Relaxed surfaces of BaGa2O4 (P21/m)

Miller indices refer to the conventional cell with roughly a = 5.9 Å, b = 4.1 Å, c = 7.7 Å, beta = 101.1°. A slab's termination, or an adsorbate's site, needn't be the most stable one. Unless it was free, the lattice is the bulk crystal's, which may come from another functional.

A (010) slab (6 Ba, 12 Ga and 24 O atoms), relaxed in r2SCAN:
42
Lattice="5.8511 0 0 -1.4774 7.6316 0 0 0 26.0602" pbc="T T F"
Ba 3.636 4.688 7.667
O 0.738 7.41 7.95
O 3.633 7.377 7.929
Ga 0.74 1.004 8.042
O 5.117 2.349 7.968
O 2.179 2.394 7.98
Ga 3.637 1.119 8.197
O -0.793 5.581 9.821
O 2.236 5.564 9.815
Ga 0.729 6.83 9.901
Ga 3.634 6.961 9.932
O 0.735 0.648 10.023
Ba 0.714 3.372 9.984
O 3.65 0.636 10.072
Ba 3.654 4.45 11.921
Ga 0.748 0.832 12.034
O 0.726 7.148 11.987
O 3.64 7.155 11.992
Ga 3.641 0.968 12.088
O 2.148 2.234 12.094
O 5.157 2.215 12.093
O -0.783 5.417 13.967
O 2.226 5.398 13.966
Ga 0.732 6.663 13.972
Ga 3.626 6.8 14.026
O 0.734 0.476 14.068
O 3.648 0.484 14.073
Ba 0.72 3.181 14.139
O 0.724 6.996 15.988
O 3.639 6.984 16.037
Ga 0.74 0.671 16.128
Ba 3.66 4.259 16.076
Ga 3.644 0.802 16.16
O 2.138 2.068 16.245
O 5.167 2.05 16.239
Ga 0.737 6.512 17.863
Ga 3.634 6.627 18.018
O 3.636 0.221 18.11
O 0.741 0.255 18.131
O 2.195 5.238 18.08
O -0.743 5.283 18.092
Ba 0.738 2.944 18.393

A (001) slab (4 Ba, 8 Ga and 16 O atoms), relaxed in r2SCAN:
28
Lattice="4.1041 0 0 0 5.8511 0 0 0 29.8412" pbc="T T F"
Ba 3.078 5.161 8.061
O 1.026 3.758 8.931
O 1.026 0.667 8.965
Ga 1.026 2.227 10.105
Ga 1.026 5.105 10.386
O 3.078 2.222 10.582
O 3.078 5.121 10.601
O 1.026 0.755 11.621
O 1.026 3.632 11.627
Ga 3.078 0.777 11.878
Ga 3.078 3.627 12.03
O 3.078 2.149 13.299
O 3.078 5.16 13.252
Ba 1.026 0.711 14.307
Ba 3.078 3.663 15.534
O 1.026 2.225 16.542
O 1.026 5.065 16.59
Ga 1.026 0.747 17.811
Ga 1.026 3.597 17.963
O 3.078 0.742 18.214
O 3.078 3.619 18.22
O 1.026 5.104 19.24
O 1.026 2.152 19.259
Ga 3.078 5.12 19.455
Ga 3.078 2.146 19.736
O 3.078 0.616 20.91
O 3.078 3.706 20.877
Ba 1.026 5.064 21.78
